Relaxed surfaces of AlGeSe (R-3m)

Miller indices refer to the conventional cell with roughly a = 3.9 Å, c = 33.9 Å. A slab's termination, or an adsorbate's site, needn't be the most stable one. Unless it was free, the lattice is the bulk crystal's, which may come from another functional.

A (0001) slab (2 Al, 2 Ge and 2 Se atoms), relaxed in r2SCAN+rVV10:
6
Lattice="3.8586 0 0 -1.9293 3.3417 0 0 0 21.8378" pbc="T T F"
Se 0 0 6.96
Al 0 2.228 8.029
Ge 0 2.228 10.47
Ge 1.929 1.114 11.368
Al 1.929 1.114 13.809
Se 0 0 14.878

A (0001) slab (4 Al, 4 Ge and 4 Se atoms), relaxed in r2SCAN+rVV10 with the first 8 atoms held:
12
Lattice="3.8586 0 0 -1.9293 3.3417 0 0 0 33.1477" pbc="T T F"
Ge 0 2.228 10.47
Ge 1.929 1.114 11.368
Al 1.929 1.114 13.809
Se 0 0 14.878
Se 0 2.228 18.27
Al 1.929 1.114 19.339
Ge 1.929 1.114 21.78
Ge 0 0 22.678
Se 0 0 6.96
Al 0 2.228 8.029
Al 0 0 25.118
Se 0 2.228 26.188
